Relaxed structures: FrAgGeF6

One point defect at a time was put into FrAgGeF6: F interstitial; Ag interstitial. The perfect cell has 27 atoms. Its lattice was held, and the atoms relaxed.

FrAgGeF6 (P312), relaxed in r2SCAN (VASP):
{"group": "P312", "cell": {"a": 5.912, "c": 6.126}, "sites": [["Ag", "1d", "1/3", "2/3", 0.5], ["F", "6l", 0.4202, 0.0784, 0.6706], ["Fr", "1a", 0, 0, 0], ["Ge", "1f", "2/3", "1/3", 0.5]]}

FrAgGeF6 (P312), relaxed in PBEsol (VASP):
{"group": "P312", "cell": {"a": 5.889, "c": 6.094}, "sites": [["Ag", "1d", "1/3", "2/3", 0.5], ["F", "6l", 0.4183, 0.0759, 0.6722], ["Fr", "1a", 0, 0, 0], ["Ge", "1f", "2/3", "1/3", 0.5]]}

A neutral F interstitial in FrAgGeF6 (P312), 27-atom cell, spin-polarized, relaxed in r2SCAN (VASP):
{"group": "R32", "cell": {"a": 10.24, "c": 18.379}, "sites": [["Ag", "3b", 0, 0, 0.5], ["Ag", "6c", 0, 0, 0.1167], ["F", "3a", 0, 0, 0], ["F", "18f", 0.0521, 0.2528, 0.091], ["F", "18f", 0.0681, 0.5058, 0.1217], ["F", "18f", 0.0736, 0.2157, 0.7908], ["Fr", "9d", 0, 0.6671, 0], ["Ge", "9e", 0, 0.3426, 0.5]]}

A neutral F interstitial in FrAgGeF6 (P312), 27-atom cell, spin-polarized, relaxed in PBEsol (VASP):
{"group": "R32", "cell": {"a": 10.2, "c": 18.281}, "sites": [["Ag", "3b", 0, 0, 0.5], ["Ag", "6c", 0, 0, 0.1172], ["F", "3a", 0, 0, 0], ["F", "18f", 0.0618, 0.2532, 0.0938], ["F", "18f", 0.0726, 0.2196, 0.7876], ["F", "18f", 0.0755, 0.5079, 0.1181], ["Fr", "9d", 0, 0.6656, 0], ["Ge", "9e", 0, 0.3393, 0.5]]}

A neutral Ag interstitial in FrAgGeF6 (P312), 27-atom cell, spin-polarized, relaxed in r2SCAN (VASP):
{"group": "R32", "cell": {"a": 10.24, "c": 18.379}, "sites": [["Ag", "3a", 0, 0, 0], ["Ag", "3b", 0, 0, 0.5], ["Ag", "6c", 0, 0, 0.1483], ["F", "18f", 0.0727, 0.2327, 0.7815], ["F", "18f", 0.0744, 0.256, 0.1005], ["F", "18f", 0.082, 0.5078, 0.1151], ["Fr", "9d", 0, 0.6542, 0], ["Ge", "9e", 0, 0.3332, 0.5]]}

A neutral Ag interstitial in FrAgGeF6 (P312), 27-atom cell, spin-polarized, relaxed in PBEsol (VASP):
{"group": "R32", "cell": {"a": 10.2, "c": 18.281}, "sites": [["Ag", "3a", 0, 0, 0], ["Ag", "3b", 0, 0, 0.5], ["Ag", "6c", 0, 0, 0.1478], ["F", "18f", 0.0734, 0.2319, 0.7811], ["F", "18f", 0.0751, 0.255, 0.1001], ["F", "18f", 0.0829, 0.5088, 0.1142], ["Fr", "9d", 0, 0.6551, 0], ["Ge", "9e", 0, 0.3333, 0.5]]}
